Relaxed structures from a DFT study of a vacancy of Hf next to interstitial H in HfO2 (P21/c)

They can include metastable forms and reference structures, such as a clean host or a free molecule. Learned potentials proposed many of the starting structures, and made any amorphous part.

A periodic cell (HHf47O96, charge -1), relaxed in HSE06:
144
Lattice="-4.2463 10.3485 -5.2284 4.2463 10.3485 5.2284 11.134 -5.1742 -5.2284" pbc="T T T"
Hf 7.667 7.569 -9.013
O 6.18 6.561 -8.077
O 6.64 3.824 -7.828
O 6.716 9.109 -7.732
O 8.542 1.695 -7.055
O 3.414 6.876 -7.05
Hf -0.014 7.99 -6.754
Hf 5.161 2.869 -6.737
Hf 5.19 7.896 -6.732
H 8.217 4.485 -6.397
Hf 7.327 0.211 -6.322
Hf 2.216 5.402 -6.314
Hf 2.241 10.556 -6.312
Hf 7.34 10.59 -6.319
O 9.093 4.265 -6.052
O 8.465 6.942 -6.133
O 9.048 -0.886 -6.018
O 3.885 4.294 -6.005
O 3.939 9.448 -6.013
O -1.2 9.478 -6.003
O 9.111 9.591 -6.038
O 10.907 -3.839 -5.402
O 5.764 1.276 -5.356
O 10.926 1.319 -5.355
O 0.622 6.509 -5.352
O 5.762 11.71 -5.352
O 10.981 6.496 -5.318
O 0.644 11.674 -5.326
O 10.901 11.715 -5.328
O 5.613 6.631 -5.168
O 1.12 9.02 -5.108
O 6.288 9.092 -5.128
O 6.118 3.743 -5.039
O 8.35 6.416 -4.794
O 8.103 0.93 -4.456
O 2.918 6.042 -4.422
O -2.206 11.226 -4.362
O 2.964 11.241 -4.432
O 8.096 11.287 -4.445
Hf 4.71 4.983 -4.174
Hf 9.813 4.968 -4.173
Hf 4.673 10.137 -4.159
Hf 9.764 -0.205 -4.128
Hf -0.468 10.143 -4.123
Hf 9.782 10.167 -4.12
Hf 9.836 15.312 -4.082
Hf 6.849 7.577 -3.757
Hf 6.865 2.383 -3.713
Hf 12.03 2.375 -3.694
Hf 1.788 7.549 -3.711
Hf 12.044 7.531 -3.691
Hf 1.759 12.719 -3.685
Hf 6.908 12.743 -3.684
Hf 11.997 12.761 -3.686
O 8.591 -1.659 -3.389
O 3.46 3.507 -3.354
O 8.547 3.594 -3.401
O -1.615 8.614 -3.421
O 3.488 8.647 -3.39
O 8.577 8.72 -3.389
O 3.455 13.845 -3.392
O 8.538 13.904 -3.366
O -1.714 13.694 -3.252
O 5.323 1.26 -2.726
O 10.442 1.277 -2.743
O 0.215 6.429 -2.737
O 5.333 6.435 -2.656
O 10.467 6.416 -2.749
O 0.173 11.607 -2.692
O 5.33 11.607 -2.734
O 10.463 11.572 -2.712
O 5.33 16.796 -2.736
O 5.797 -1.249 -2.495
O 0.676 3.925 -2.492
O 5.796 3.919 -2.455
O 10.924 3.918 -2.51
O 0.691 9.09 -2.494
O 5.818 9.078 -2.519
O 10.93 9.058 -2.488
O 0.659 14.265 -2.47
O 5.776 14.276 -2.495
O 7.738 6.719 -2.026
O 2.528 1.693 -1.813
O 7.661 1.701 -1.831
O 12.756 1.753 -1.821
O 2.523 6.866 -1.797
O 12.785 6.865 -1.831
O 2.525 12.042 -1.826
O 7.672 12.041 -1.828
O 2.524 17.216 -1.831
Hf -0.901 2.808 -1.551
Hf -0.861 7.913 -1.569
Hf 9.351 7.958 -1.561
Hf 4.233 2.801 -1.518
Hf 9.347 2.824 -1.53
Hf 4.244 7.958 -1.518
Hf 4.234 13.153 -1.526
Hf -0.896 13.161 -1.395
Hf 1.334 0.208 -1.09
Hf 1.351 5.377 -1.079
Hf 6.449 5.388 -1.086
Hf 11.598 5.384 -1.069
Hf 1.356 10.557 -1.09
Hf 6.484 10.575 -1.104
Hf 1.33 15.755 -1.067
O 8.14 4.26 -0.754
O 13.301 4.288 -0.765
O 8.134 9.386 -0.768
O 3.048 9.451 -0.789
O 3.029 14.629 -0.791
O 3 4.223 -0.696
O 4.861 6.473 -0.074
O 10.011 6.499 -0.133
O 4.903 11.665 -0.133
O 0.209 3.834 0.104
O 10.48 3.864 0.114
O 0.192 9.021 0.115
O 5.37 8.996 0.101
O 10.49 9.008 0.114
O 0.226 14.189 0.14
O 5.347 14.182 0.114
O 0.256 19.393 0.083
O 5.341 3.845 0.153
O 7.242 6.126 0.737
O 2.058 6.006 0.846
O 12.341 6.079 0.784
O 2.117 11.227 0.794
O 7.223 11.241 0.777
O 2.076 16.392 0.795
Hf 8.918 4.968 1.086
Hf 3.816 10.134 1.077
Hf 8.926 10.121 1.082
Hf 3.788 15.314 1.073
Hf 3.756 4.903 1.158
Hf 6.008 7.54 1.531
Hf 11.169 7.55 1.531
Hf 6.044 12.73 1.528
O 2.609 8.646 1.81
O 7.707 8.666 1.848
O 2.608 13.818 1.815
O 4.438 6.423 2.516
O 4.467 11.61 2.477
O 4.925 9.096 2.72
Hf 3.348 7.995 3.709

A periodic cell (HHf47O96, charge -3), relaxed in HSE06:
144
Lattice="-4.2463 10.3485 -5.2284 4.2463 10.3485 5.2284 11.134 -5.1742 -5.2284" pbc="T T T"
Hf 7.788 7.554 -8.945
O 6.238 6.439 -8.002
O 6.714 9.072 -7.782
O 6.678 3.927 -7.719
O 3.381 6.874 -7.066
O 8.533 6.882 -7.051
O 8.516 1.705 -7.044
Hf -0.014 7.971 -6.758
Hf 5.1 2.813 -6.741
Hf 5.134 7.974 -6.722
Hf 7.324 0.192 -6.317
Hf 2.232 5.393 -6.315
Hf 7.297 5.429 -6.305
Hf 7.309 10.513 -6.296
Hf 2.219 10.554 -6.304
O 9.086 9.498 -6.066
O 9.069 -0.881 -6.033
O 3.894 4.26 -6.017
O 9.041 4.289 -5.995
O 3.826 9.385 -5.998
O -1.201 9.477 -6.037
O 5.661 6.385 -5.488
O 10.907 -3.84 -5.368
O 5.765 1.336 -5.338
O 10.895 1.332 -5.341
O 0.631 6.499 -5.348
O 10.906 6.498 -5.343
O 6.158 9.123 -5.268
O 0.635 11.671 -5.348
O 5.766 11.721 -5.338
O 10.912 11.7 -5.336
O 6.265 3.838 -5.11
O 1.085 9.006 -5.104
O 8.095 0.874 -4.437
O 2.938 6.047 -4.426
O 8.125 6.053 -4.427
O -2.168 11.219 -4.441
O 2.966 11.221 -4.433
O 8.071 11.204 -4.418
Hf 9.801 -0.228 -4.146
Hf 9.839 4.927 -4.132
Hf 4.737 5.05 -4.122
H 8.041 6.965 -4.079
Hf -0.459 10.133 -4.141
Hf 4.72 10.069 -4.14
Hf 9.775 10.08 -4.126
Hf 9.807 15.312 -4.142
Hf 6.898 2.37 -3.704
Hf 12.036 2.351 -3.679
Hf 1.769 7.542 -3.691
Hf 12.013 7.558 -3.69
Hf 1.787 12.706 -3.712
Hf 6.899 12.721 -3.716
Hf 12.006 12.709 -3.692
O 8.78 8.543 -3.469
O 8.61 -1.696 -3.401
O 3.509 3.485 -3.408
O 8.631 3.454 -3.411
O -1.656 8.642 -3.408
O 3.448 8.63 -3.414
O -1.616 13.792 -3.424
O 3.489 13.805 -3.409
O 8.623 13.822 -3.416
O 5.327 11.672 -2.756
O 10.456 1.23 -2.725
O 5.327 1.251 -2.736
O 0.173 6.427 -2.733
O 10.48 6.394 -2.725
O 0.209 11.603 -2.735
O 10.442 11.597 -2.72
O 5.307 16.796 -2.734
O 5.123 6.305 -2.571
O 5.788 -1.256 -2.498
O 0.689 3.93 -2.51
O 5.859 3.877 -2.504
O 10.942 3.901 -2.491
O 0.651 9.098 -2.49
O 11.033 9.098 -2.496
O 0.685 14.268 -2.5
O 5.802 14.294 -2.511
O 5.66 9.226 -2.438
O 2.524 1.723 -1.813
O 7.662 1.675 -1.828
O 12.76 1.73 -1.799
O 2.462 6.922 -1.791
O 12.794 6.877 -1.823
O 2.519 12.061 -1.812
O 7.639 12.068 -1.826
O 2.5 17.254 -1.788
O 7.66 6.827 -1.636
Hf 4.294 7.954 -1.576
Hf 9.234 7.952 -1.605
Hf -0.882 2.803 -1.545
Hf 4.25 2.821 -1.543
Hf 9.356 2.802 -1.513
Hf -0.914 7.981 -1.52
Hf -0.892 13.148 -1.527
Hf 4.244 13.153 -1.543
Hf 1.337 0.22 -1.1
Hf 1.339 5.403 -1.09
Hf 6.437 5.423 -1.111
Hf 11.581 5.404 -1.077
Hf 1.357 10.555 -1.079
Hf 6.435 10.567 -1.114
Hf 1.322 15.739 -1.079
O 3.049 4.306 -0.797
O 8.165 4.257 -0.776
O 13.308 4.307 -0.795
O 3.041 9.46 -0.78
O 8.177 9.514 -0.824
O 3.051 14.658 -0.809
O 10.037 6.501 -0.103
O 4.884 11.681 -0.126
O 4.878 6.52 -0.043
O 0.245 3.837 0.092
O 5.347 3.822 0.116
O 10.51 3.862 0.113
O 0.247 9.006 0.125
O 5.378 9.017 0.14
O 10.487 9.034 0.124
O 0.254 14.187 0.1
O 5.36 14.185 0.108
O 0.241 19.375 0.125
O 2.068 6.026 0.818
O 12.356 6.077 0.789
O 2.08 11.224 0.805
O 7.203 11.23 0.809
O 2.073 16.393 0.81
O 7.158 5.995 0.874
Hf 3.809 4.957 1.089
Hf 8.907 4.97 1.077
Hf 3.797 10.122 1.073
Hf 8.916 10.129 1.075
Hf 3.796 15.307 1.077
Hf 6.01 7.536 1.535
Hf 11.139 7.555 1.521
Hf 6.053 12.736 1.52
O 2.611 8.63 1.82
O 7.734 8.628 1.803
O 2.629 13.797 1.797
O 4.433 6.423 2.527
O 4.47 11.608 2.484
O 4.915 9.091 2.74
Hf 3.341 7.971 3.714

A periodic cell (HHf47O96, charge -1), relaxed in DD-r2SCAN (22% exact exchange):
144
Lattice="-4.2408 10.328 -5.2028 4.2408 10.328 5.2028 11.0645 -5.164 -5.2028" pbc="T T T"
Hf 7.605 7.561 -8.994
O 6.153 6.545 -8.028
O 6.597 3.824 -7.796
O 6.677 9.091 -7.708
O 8.463 1.729 -6.999
O 3.365 6.883 -7.01
Hf 5.122 2.863 -6.711
Hf 5.145 7.888 -6.708
Hf -0.031 7.971 -6.729
H 8.175 4.481 -6.357
Hf 7.272 0.21 -6.3
Hf 2.189 5.389 -6.291
Hf 2.207 10.533 -6.287
Hf 7.284 10.569 -6.3
O 9.081 4.318 -6.072
O 9.072 9.606 -6.058
O 9.005 -0.856 -6.024
O 3.865 4.304 -6.003
O -1.195 9.484 -6.003
O 3.91 9.451 -6.009
O 8.307 7.121 -5.78
O 10.831 -3.83 -5.383
O 5.716 1.28 -5.331
O 10.852 1.317 -5.333
O 0.598 6.499 -5.328
O 10.883 6.477 -5.293
O 0.615 11.655 -5.299
O 5.713 11.696 -5.326
O 10.83 11.696 -5.305
O 5.552 6.626 -5.163
O 1.106 9 -5.098
O 6.232 9.093 -5.116
O 6.09 3.739 -5.027
O 8.239 6.252 -4.635
O 8.037 0.905 -4.421
O 2.88 6.011 -4.393
O 2.917 11.201 -4.397
O 8.031 11.239 -4.414
O -2.219 11.185 -4.336
Hf 4.687 4.984 -4.164
Hf 9.709 -0.198 -4.121
Hf 9.792 4.932 -4.14
Hf -0.476 10.127 -4.113
Hf 4.64 10.122 -4.141
Hf 9.73 10.155 -4.111
Hf 9.789 15.288 -4.067
Hf 6.84 7.569 -3.789
Hf 6.82 2.382 -3.701
Hf 11.97 2.366 -3.683
Hf 1.771 7.537 -3.703
Hf 11.97 7.519 -3.675
Hf 1.735 12.696 -3.67
Hf 6.865 12.722 -3.674
Hf 11.931 12.742 -3.676
O 8.561 -1.678 -3.406
O 3.451 3.487 -3.361
O 8.522 3.55 -3.414
O -1.595 8.569 -3.441
O 3.474 8.613 -3.399
O 8.563 8.672 -3.41
O 3.44 13.796 -3.4
O 8.51 13.855 -3.381
O -1.709 13.64 -3.244
O 5.283 1.257 -2.713
O 10.38 1.27 -2.731
O 0.203 6.414 -2.727
O 5.302 6.422 -2.663
O 10.41 6.392 -2.725
O 0.145 11.582 -2.671
O 5.288 11.588 -2.723
O 10.4 11.551 -2.703
O 5.289 16.761 -2.722
O 5.77 -1.243 -2.497
O 0.674 3.922 -2.498
O 5.772 3.915 -2.452
O 10.882 3.905 -2.506
O 10.884 9.046 -2.49
O 0.69 9.076 -2.499
O 5.794 9.069 -2.524
O 0.64 14.228 -2.451
O 5.749 14.251 -2.497
O 7.66 6.77 -1.958
O 2.497 1.714 -1.795
O 7.604 1.719 -1.808
O 12.676 1.776 -1.798
O 2.497 6.871 -1.78
O 12.705 6.877 -1.809
O 2.488 12.042 -1.8
O 7.617 12.039 -1.812
O 2.488 17.21 -1.802
Hf -0.898 2.801 -1.557
Hf -0.856 7.896 -1.571
Hf 9.302 7.941 -1.554
Hf 4.212 2.796 -1.517
Hf 9.299 2.813 -1.525
Hf 4.234 7.939 -1.528
Hf 4.213 13.124 -1.527
Hf -0.901 13.133 -1.381
Hf 1.326 0.207 -1.099
Hf 1.342 5.365 -1.086
Hf 6.415 5.386 -1.089
Hf 11.543 5.372 -1.064
Hf 1.345 10.53 -1.093
Hf 6.447 10.551 -1.11
Hf 1.32 15.721 -1.067
O 8.119 4.28 -0.779
O 13.257 4.305 -0.789
O 8.117 9.403 -0.794
O 3.053 9.458 -0.818
O 3.029 14.625 -0.815
O 2.994 4.227 -0.708
O 4.828 6.463 -0.079
O 9.961 6.493 -0.126
O 4.872 11.645 -0.136
O 0.214 3.83 0.08
O 5.32 3.836 0.15
O 10.44 3.858 0.102
O 0.221 8.989 0.095
O 5.356 8.977 0.087
O 10.45 8.993 0.101
O 0.229 14.154 0.127
O 5.33 14.153 0.098
O 0.266 19.353 0.072
O 7.188 6.083 0.76
O 12.28 6.05 0.793
O 2.082 11.174 0.805
O 7.176 11.201 0.784
O 2.048 16.329 0.812
O 2.036 5.966 0.855
Hf 8.879 4.962 1.076
Hf 3.804 10.118 1.059
Hf 8.888 10.108 1.07
Hf 3.777 15.287 1.06
Hf 3.742 4.893 1.152
Hf 5.982 7.528 1.516
Hf 11.118 7.54 1.516
Hf 6.022 12.711 1.51
O 2.625 8.6 1.771
O 7.691 8.627 1.81
O 2.62 13.761 1.772
O 4.421 6.404 2.501
O 4.447 11.586 2.459
O 4.916 9.081 2.692
Hf 3.348 7.978 3.684

A periodic cell (HHf47O96, charge -3), relaxed in DD-r2SCAN (22% exact exchange):
144
Lattice="-4.2408 10.328 -5.2028 4.2408 10.328 5.2028 11.0645 -5.164 -5.2028" pbc="T T T"
Hf 7.724 7.541 -8.901
O 6.178 6.426 -7.957
O 6.629 3.922 -7.685
O 6.665 9.058 -7.746
O 8.441 1.721 -6.991
O 3.332 6.879 -7.013
O 8.459 6.886 -6.997
Hf 5.059 2.803 -6.708
Hf -0.032 7.951 -6.723
Hf 5.093 7.954 -6.686
Hf 7.269 0.189 -6.284
Hf 2.201 5.379 -6.283
Hf 7.242 5.416 -6.272
Hf 2.187 10.53 -6.271
Hf 7.256 10.489 -6.265
O 9.038 9.499 -6.051
O 9.021 -0.859 -6.02
O 3.87 4.269 -6.005
O 8.991 4.299 -5.979
O 3.807 9.389 -5.988
O -1.197 9.479 -6.025
O 5.613 6.375 -5.453
O 10.832 -3.831 -5.335
O 5.717 1.336 -5.305
O 10.821 1.332 -5.309
O 0.606 6.488 -5.315
O 10.829 6.486 -5.308
O 0.609 11.651 -5.314
O 5.716 11.696 -5.307
O 10.836 11.676 -5.302
O 6.122 9.098 -5.239
O 6.225 3.827 -5.089
O 1.073 8.987 -5.082
O 8.029 0.853 -4.396
O 2.898 6.015 -4.387
O 8.049 6.021 -4.375
O -2.184 11.177 -4.4
O 2.924 11.179 -4.392
O 8.007 11.164 -4.378
Hf 9.743 -0.225 -4.124
Hf 9.779 4.922 -4.109
Hf 4.702 5.039 -4.101
Hf -0.466 10.116 -4.118
Hf 4.69 10.052 -4.118
Hf 9.715 10.061 -4.103
Hf 9.749 15.285 -4.121
H 7.966 6.936 -4.048
Hf 11.964 2.35 -3.661
Hf 6.853 2.368 -3.685
Hf 1.75 7.529 -3.67
Hf 11.941 7.545 -3.671
Hf 1.766 12.684 -3.692
Hf 6.853 12.699 -3.697
Hf 11.935 12.686 -3.673
O 8.741 8.507 -3.464
O 8.572 -1.713 -3.402
O 8.592 3.428 -3.411
O 3.494 3.458 -3.406
O -1.644 8.606 -3.406
O 3.436 8.595 -3.413
O -1.605 13.745 -3.421
O 3.478 13.754 -3.411
O 8.586 13.774 -3.417
O 5.287 1.246 -2.715
O 10.39 1.228 -2.706
O 0.159 6.413 -2.712
O 10.412 6.38 -2.702
O 0.194 11.577 -2.713
O 5.288 11.645 -2.735
O 10.377 11.572 -2.7
O 5.268 16.759 -2.714
O 5.09 6.289 -2.558
O 5.758 -1.252 -2.49
O 0.684 3.924 -2.502
O 5.827 3.871 -2.495
O 10.887 3.896 -2.483
O 0.647 9.081 -2.482
O 10.976 9.084 -2.487
O 0.68 14.24 -2.491
O 5.773 14.267 -2.503
O 5.637 9.206 -2.431
O 2.491 1.739 -1.785
O 7.604 1.693 -1.799
O 12.678 1.746 -1.771
O 2.437 6.924 -1.766
O 12.712 6.883 -1.795
O 2.487 12.056 -1.784
O 7.582 12.065 -1.798
O 2.468 17.242 -1.76
O 7.585 6.858 -1.583
Hf 4.276 7.936 -1.569
Hf 9.185 7.936 -1.592
Hf -0.881 2.794 -1.537
Hf 4.225 2.811 -1.533
Hf 9.308 2.793 -1.505
Hf -0.912 7.963 -1.511
Hf -0.89 13.118 -1.516
Hf 4.221 13.123 -1.533
Hf 1.325 0.215 -1.094
Hf 1.33 5.389 -1.084
Hf 6.399 5.409 -1.102
Hf 11.519 5.39 -1.071
Hf 1.346 10.53 -1.073
Hf 6.402 10.542 -1.108
Hf 1.312 15.705 -1.074
O 3.044 4.313 -0.806
O 8.139 4.276 -0.794
O 13.255 4.317 -0.808
O 3.037 9.458 -0.792
O 8.155 9.524 -0.837
O 3.047 14.649 -0.823
O 9.98 6.488 -0.097
O 4.854 11.658 -0.119
O 4.846 6.508 -0.039
O 0.251 3.827 0.088
O 5.328 3.813 0.111
O 10.464 3.849 0.108
O 0.251 8.987 0.12
O 5.359 8.997 0.134
O 10.441 9.011 0.119
O 0.26 14.156 0.096
O 5.339 14.155 0.103
O 0.247 19.334 0.12
O 2.047 5.995 0.833
O 12.283 6.043 0.804
O 2.057 11.181 0.82
O 7.156 11.186 0.826
O 2.053 16.342 0.824
O 7.106 5.954 0.897
Hf 3.795 4.949 1.087
Hf 8.867 4.964 1.074
Hf 3.783 10.103 1.069
Hf 8.878 10.113 1.072
Hf 3.782 15.28 1.074
Hf 5.985 7.523 1.527
Hf 11.088 7.543 1.515
Hf 6.025 12.713 1.513
O 2.616 8.593 1.796
O 7.716 8.588 1.775
O 2.633 13.75 1.772
O 4.413 6.408 2.521
O 4.447 11.582 2.478
O 4.906 9.074 2.722
Hf 3.337 7.952 3.697

A periodic cell (HHf47O96, charge -1), relaxed in r2SCAN:
144
Lattice="-4.2421 10.3633 -5.2226 4.2421 10.3633 5.2226 11.0983 -5.1817 -5.2226" pbc="T T T"
Hf 7.635 7.584 -9.03
O 6.183 6.564 -8.055
O 6.632 3.839 -7.819
O 6.708 9.122 -7.737
O 8.494 1.737 -7.023
O 3.385 6.909 -7.035
Hf -0.018 8.004 -6.753
Hf 5.147 2.879 -6.735
Hf 5.169 7.919 -6.732
H 8.199 4.488 -6.383
Hf 7.297 0.216 -6.326
Hf 2.203 5.413 -6.316
Hf 2.222 10.575 -6.313
Hf 7.305 10.61 -6.326
O 9.034 -0.858 -6.051
O 9.115 4.334 -6.101
O 9.093 9.63 -6.083
O 3.884 4.321 -6.03
O -1.19 9.518 -6.03
O 3.927 9.485 -6.037
O 8.318 7.176 -5.748
O 10.859 -3.843 -5.406
O 5.735 1.288 -5.353
O 10.883 1.321 -5.356
O 0.604 6.522 -5.351
O 10.909 6.496 -5.316
O 0.621 11.696 -5.321
O 5.731 11.739 -5.348
O 10.859 11.736 -5.33
O 5.565 6.649 -5.189
O 1.119 9.03 -5.116
O 6.254 9.128 -5.135
O 6.12 3.756 -5.046
O 8.249 6.238 -4.625
O 8.063 0.907 -4.435
O 2.894 6.03 -4.408
O 2.931 11.238 -4.411
O 8.059 11.277 -4.431
O -2.217 11.223 -4.35
Hf 9.831 4.938 -4.153
Hf 4.708 4.999 -4.178
Hf 4.658 10.151 -4.155
Hf 9.738 -0.204 -4.136
Hf -0.47 10.157 -4.127
Hf 9.761 10.184 -4.126
Hf 9.821 15.337 -4.08
Hf 6.867 7.594 -3.813
Hf 6.84 2.386 -3.716
Hf 12.004 2.366 -3.699
Hf 12.001 7.539 -3.69
Hf 1.779 7.558 -3.72
Hf 1.743 12.734 -3.686
Hf 6.887 12.762 -3.691
Hf 11.962 12.781 -3.692
O -1.595 8.596 -3.459
O 8.585 -1.686 -3.424
O 3.464 3.498 -3.378
O 8.548 3.559 -3.432
O 3.485 8.642 -3.417
O 8.588 8.705 -3.42
O 3.453 13.841 -3.417
O 8.536 13.901 -3.397
O -1.707 13.687 -3.258
O 5.296 1.262 -2.726
O 10.405 1.272 -2.743
O 0.204 6.436 -2.741
O 5.316 6.444 -2.679
O 10.435 6.412 -2.736
O 0.145 11.621 -2.683
O 5.301 11.628 -2.737
O 10.423 11.59 -2.717
O 5.302 16.817 -2.735
O 5.791 -1.246 -2.505
O 0.683 3.937 -2.507
O 5.794 3.93 -2.459
O 10.918 3.916 -2.513
O 0.699 9.108 -2.509
O 5.815 9.102 -2.533
O 10.918 9.078 -2.497
O 0.646 14.275 -2.455
O 5.77 14.3 -2.504
O 7.677 6.805 -1.952
O 2.507 1.721 -1.8
O 7.625 1.728 -1.811
O 12.712 1.779 -1.804
O 2.508 6.895 -1.786
O 12.738 6.901 -1.813
O 2.498 12.084 -1.804
O 7.639 12.082 -1.817
O 2.497 17.272 -1.805
Hf -0.896 2.816 -1.563
Hf -0.852 7.926 -1.577
Hf 9.328 7.975 -1.555
Hf 4.227 2.811 -1.521
Hf 9.324 2.829 -1.529
Hf 4.251 7.971 -1.535
Hf 4.227 13.174 -1.532
Hf -0.9 13.181 -1.384
Hf 1.329 0.213 -1.105
Hf 1.347 5.389 -1.093
Hf 6.432 5.413 -1.097
Hf 11.569 5.395 -1.068
Hf 1.349 10.569 -1.101
Hf 6.463 10.593 -1.117
Hf 1.325 15.781 -1.074
O 8.14 4.298 -0.788
O 13.287 4.32 -0.795
O 8.137 9.441 -0.799
O 3.062 9.491 -0.827
O 3.036 14.677 -0.823
O 3.002 4.243 -0.715
O 4.837 6.486 -0.084
O 9.982 6.517 -0.126
O 4.879 11.685 -0.139
O 0.217 3.842 0.081
O 10.468 3.872 0.105
O 0.23 9.015 0.096
O 5.372 9.007 0.088
O 10.477 9.025 0.104
O 0.23 14.2 0.129
O 5.346 14.2 0.099
O 0.27 19.419 0.076
O 5.335 3.848 0.154
O 7.203 6.099 0.769
O 12.31 6.07 0.8
O 2.085 11.21 0.81
O 7.193 11.24 0.789
O 2.051 16.382 0.818
O 2.042 5.985 0.859
Hf 8.899 4.973 1.083
Hf 3.813 10.148 1.063
Hf 8.909 10.139 1.076
Hf 3.785 15.334 1.064
Hf 3.751 4.902 1.158
Hf 5.991 7.549 1.518
Hf 11.138 7.561 1.519
Hf 6.033 12.751 1.514
O 2.627 8.628 1.774
O 7.706 8.655 1.812
O 2.621 13.806 1.774
O 4.424 6.423 2.506
O 4.45 11.625 2.465
O 4.927 9.113 2.704
Hf 3.351 8.01 3.698

A periodic cell (HHf47O96, charge -3), relaxed in r2SCAN:
144
Lattice="-4.2421 10.3633 -5.2226 4.2421 10.3633 5.2226 11.0983 -5.1817 -5.2226" pbc="T T T"
Hf 7.753 7.562 -8.936
O 6.201 6.447 -7.987
O 6.696 9.088 -7.772
O 6.66 3.936 -7.712
O 8.473 1.725 -7.016
O 3.352 6.905 -7.036
O 8.49 6.91 -7.021
Hf 5.083 2.819 -6.731
Hf -0.019 7.983 -6.747
Hf 5.117 7.985 -6.709
Hf 7.293 0.195 -6.311
Hf 2.214 5.402 -6.309
Hf 7.267 5.44 -6.296
Hf 7.279 10.528 -6.29
Hf 2.202 10.572 -6.297
O 9.064 9.528 -6.073
O 9.049 -0.862 -6.045
O 3.888 4.285 -6.031
O 9.019 4.313 -6.004
O 3.825 9.422 -6.013
O -1.192 9.511 -6.05
O 5.632 6.4 -5.472
O 10.861 -3.844 -5.357
O 5.734 1.342 -5.327
O 10.85 1.337 -5.331
O 0.613 6.511 -5.338
O 10.859 6.509 -5.331
O 6.15 9.127 -5.253
O 0.616 11.691 -5.337
O 5.733 11.736 -5.329
O 10.865 11.716 -5.325
O 6.251 3.841 -5.106
O 1.087 9.017 -5.1
O 8.055 0.855 -4.41
O 2.914 6.035 -4.402
O 8.077 6.042 -4.392
O -2.18 11.215 -4.415
O 2.94 11.217 -4.407
O 8.033 11.2 -4.392
Hf 9.773 -0.23 -4.138
Hf 9.809 4.934 -4.123
Hf 4.723 5.054 -4.114
H 8.007 6.968 -4.068
Hf -0.459 10.145 -4.132
Hf 4.709 10.082 -4.132
Hf 9.745 10.089 -4.117
Hf 9.779 15.332 -4.134
Hf 6.872 2.372 -3.701
Hf 11.996 2.352 -3.676
Hf 1.759 7.55 -3.686
Hf 11.972 7.566 -3.686
Hf 1.774 12.721 -3.708
Hf 6.873 12.737 -3.713
Hf 11.966 12.725 -3.688
O 8.758 8.534 -3.478
O 8.596 -1.72 -3.417
O 8.615 3.439 -3.426
O 3.506 3.471 -3.422
O -1.644 8.635 -3.421
O 3.449 8.624 -3.428
O -1.606 13.793 -3.436
O 3.489 13.802 -3.426
O 8.609 13.82 -3.432
O 10.415 1.23 -2.717
O 5.3 1.25 -2.728
O 0.161 6.434 -2.724
O 10.436 6.402 -2.715
O 0.195 11.616 -2.726
O 10.401 11.61 -2.713
O 5.301 11.682 -2.748
O 5.281 16.816 -2.727
O 5.104 6.315 -2.572
O 5.779 -1.255 -2.498
O 0.693 3.938 -2.508
O 5.848 3.887 -2.504
O 10.92 3.909 -2.49
O 0.657 9.113 -2.489
O 11.007 9.115 -2.496
O 0.689 14.29 -2.499
O 5.793 14.316 -2.51
O 5.662 9.234 -2.44
O 2.502 1.745 -1.79
O 7.626 1.7 -1.804
O 12.712 1.75 -1.776
O 2.448 6.947 -1.771
O 12.744 6.907 -1.799
O 2.498 12.097 -1.789
O 7.604 12.107 -1.803
O 2.479 17.299 -1.765
O 7.607 6.881 -1.594
Hf 4.291 7.967 -1.572
Hf 9.209 7.968 -1.596
Hf -0.879 2.809 -1.54
Hf 4.239 2.826 -1.538
Hf 9.333 2.809 -1.509
Hf -0.911 7.995 -1.515
Hf -0.888 13.168 -1.521
Hf 4.234 13.173 -1.537
Hf 1.328 0.221 -1.1
Hf 1.332 5.413 -1.09
Hf 6.414 5.433 -1.108
Hf 11.546 5.413 -1.077
Hf 1.349 10.571 -1.078
Hf 6.416 10.585 -1.113
Hf 1.314 15.764 -1.079
O 3.051 4.329 -0.812
O 8.157 4.292 -0.799
O 13.284 4.332 -0.812
O 3.044 9.49 -0.798
O 8.171 9.555 -0.842
O 3.053 14.699 -0.827
O 10 6.511 -0.1
O 4.861 11.699 -0.122
O 4.854 6.53 -0.042
O 0.254 3.84 0.091
O 5.344 3.826 0.114
O 10.491 3.862 0.111
O 0.256 9.017 0.123
O 5.374 9.027 0.136
O 10.468 9.041 0.12
O 0.263 14.204 0.098
O 5.355 14.202 0.106
O 0.251 19.399 0.122
O 2.053 6.016 0.838
O 12.312 6.063 0.811
O 2.062 11.219 0.826
O 7.173 11.224 0.83
O 2.058 16.398 0.829
O 7.125 5.978 0.899
Hf 3.804 4.961 1.093
Hf 8.887 4.976 1.08
Hf 3.791 10.133 1.075
Hf 8.898 10.143 1.078
Hf 3.79 15.327 1.08
Hf 5.995 7.544 1.532
Hf 11.109 7.564 1.519
Hf 6.035 12.752 1.518
O 2.618 8.622 1.801
O 7.729 8.618 1.781
O 2.634 13.797 1.777
O 4.415 6.43 2.528
O 4.45 11.621 2.486
O 4.916 9.106 2.734
Hf 3.34 7.984 3.713
